Relaxed surfaces of AgInO2 (P63/mmc)

Miller indices refer to the conventional cell with roughly a = 3.3 Å, c = 12.6 Å. A slab's termination, or an adsorbate's site, needn't be the most stable one. Unless it was free, the lattice is the bulk crystal's, which may come from another functional.

A (10-10) slab (8 Ag, 8 In and 16 O atoms), relaxed in r2SCAN:
32
Lattice="3.2842 0 0 0 12.6339 0 0 0 24.8288" pbc="T T F"
O 0 7.384 7.23
O 0 11.567 7.23
Ag 0 9.475 7.34
In 1.642 6.505 8.159
In 1.642 12.445 8.159
O 0 1.057 9.013
O 0 5.26 9.013
Ag 0 3.158 9.172
O 1.642 7.391 10.116
Ag 1.642 9.475 10.14
O 1.642 11.559 10.116
In 0 0.04 10.987
In 0 6.277 10.987
O 1.642 1.081 11.942
O 1.642 5.236 11.942
Ag 1.642 3.158 11.952
O 0 7.398 12.887
Ag 0 9.475 12.877
O 0 11.553 12.887
In 1.642 6.357 13.842
In 1.642 12.594 13.842
O 0 1.075 14.713
Ag 0 3.158 14.689
O 0 5.242 14.713
Ag 1.642 9.475 15.657
O 1.642 7.374 15.816
O 1.642 11.577 15.816
In 0 0.189 16.67
In 0 6.128 16.67
Ag 1.642 3.158 17.489
O 1.642 1.067 17.599
O 1.642 5.25 17.599

A (21-30) slab (20 Ag, 20 In and 40 O atoms), relaxed in r2SCAN:
80
Lattice="8.6893 0 0 0 12.6339 0 0 0 24.7918" pbc="T T F"
O 0.74 7.347 7.209
O 0.74 11.604 7.209
Ag 0.758 9.475 7.429
In 2.403 0.012 7.717
In 2.403 6.305 7.717
O 4.1 1.078 7.859
O 4.1 5.239 7.859
Ag 3.961 3.158 8.033
O 6.268 7.419 8.308
O 6.268 11.532 8.308
Ag 6.33 9.475 8.447
In 8.075 6.536 8.684
In 8.075 12.415 8.684
O 1.096 1.074 9.031
O 1.096 5.243 9.031
Ag 1.11 3.158 9.205
O 3.102 7.406 9.4
O 3.102 11.545 9.4
Ag 3.09 9.475 9.491
In 4.99 0.018 9.581
In 4.99 6.299 9.581
O 6.849 1.072 10.005
O 6.849 5.245 10.005
Ag 6.852 3.158 10.095
O 0.039 7.408 10.527
O 0.039 11.542 10.527
Ag 0.042 9.475 10.579
In 1.878 0.031 10.826
In 1.878 6.286 10.826
O 3.752 1.071 11.101
Ag 3.755 3.158 11.113
O 3.752 5.245 11.101
O 5.586 7.38 11.465
Ag 5.605 9.475 11.472
O 5.586 11.571 11.465
In 7.416 0.019 11.877
In 7.416 6.298 11.877
O 0.6 1.081 12.218
Ag 0.587 3.158 12.24
O 0.6 5.236 12.218
O 2.504 7.397 12.574
Ag 2.516 9.475 12.551
O 2.504 11.553 12.574
In 4.377 6.336 12.915
In 4.377 12.615 12.915
O 6.206 1.063 13.327
Ag 6.188 3.158 13.32
O 6.206 5.254 13.327
O 8.041 7.388 13.691
Ag 8.037 9.475 13.679
O 8.041 11.562 13.691
In 1.226 6.348 13.966
In 1.226 12.603 13.966
Ag 3.061 3.158 14.213
O 3.064 1.091 14.265
O 3.064 5.226 14.265
Ag 4.94 9.475 14.697
O 4.943 7.389 14.787
O 4.943 11.562 14.787
In 6.802 6.335 15.211
In 6.802 12.616 15.211
Ag 0.013 3.158 15.301
O 0.001 1.089 15.392
O 0.001 5.228 15.392
Ag 1.993 9.475 15.586
O 2.007 7.391 15.761
O 2.007 11.56 15.761
In 3.717 0.219 16.108
In 3.717 6.098 16.108
Ag 5.462 3.158 16.344
O 5.525 1.102 16.484
O 5.525 5.215 16.484
Ag 7.832 9.475 16.759
O 7.692 7.395 16.933
O 7.692 11.556 16.933
In 0.7 6.329 17.075
In 0.7 12.622 17.075
Ag 2.345 3.158 17.363
O 2.363 1.03 17.583
O 2.363 5.287 17.583

A (11-20) slab (14 Ag, 14 In and 28 O atoms), relaxed in r2SCAN:
56
Lattice="5.6885 0 0 0 12.6339 0 0 0 24.2527" pbc="T T F"
O 1.705 1.062 7.196
O 1.705 5.255 7.196
O 3.984 7.379 7.196
O 3.984 11.572 7.196
In 0 0 7.35
In 0 6.317 7.35
Ag 1.613 3.158 7.405
Ag 4.075 9.475 7.405
In 2.844 0 8.747
In 2.844 6.317 8.747
O 4.695 1.1 8.889
O 4.695 5.217 8.889
O 0.994 7.417 8.889
O 0.994 11.534 8.889
Ag 4.694 3.158 8.999
Ag 0.994 9.475 8.999
In 0 0 10.51
O 1.895 1.067 10.466
Ag 1.888 3.158 10.487
O 1.895 5.25 10.466
In 0 6.317 10.51
O 3.793 7.384 10.466
Ag 3.801 9.475 10.487
O 3.793 11.567 10.466
In 2.844 0 12.126
O 4.736 1.08 12.126
Ag 4.733 3.158 12.126
O 4.736 5.237 12.126
In 2.844 6.317 12.126
O 0.952 7.396 12.126
Ag 0.956 9.475 12.126
O 0.952 11.554 12.126
In 0 0 13.742
In 0 6.317 13.742
O 1.895 1.067 13.787
Ag 1.888 3.158 13.766
O 1.895 5.25 13.787
O 3.793 7.384 13.787
Ag 3.801 9.475 13.766
O 3.793 11.567 13.787
Ag 4.694 3.158 15.253
Ag 0.994 9.475 15.253
O 4.695 1.1 15.364
O 4.695 5.217 15.364
O 0.994 7.417 15.364
O 0.994 11.534 15.364
In 2.844 0 15.505
In 2.844 6.317 15.505
Ag 1.613 3.158 16.847
Ag 4.075 9.475 16.847
In 0 0 16.903
In 0 6.317 16.903
O 1.705 1.062 17.057
O 1.705 5.255 17.057
O 3.984 7.379 17.057
O 3.984 11.572 17.057
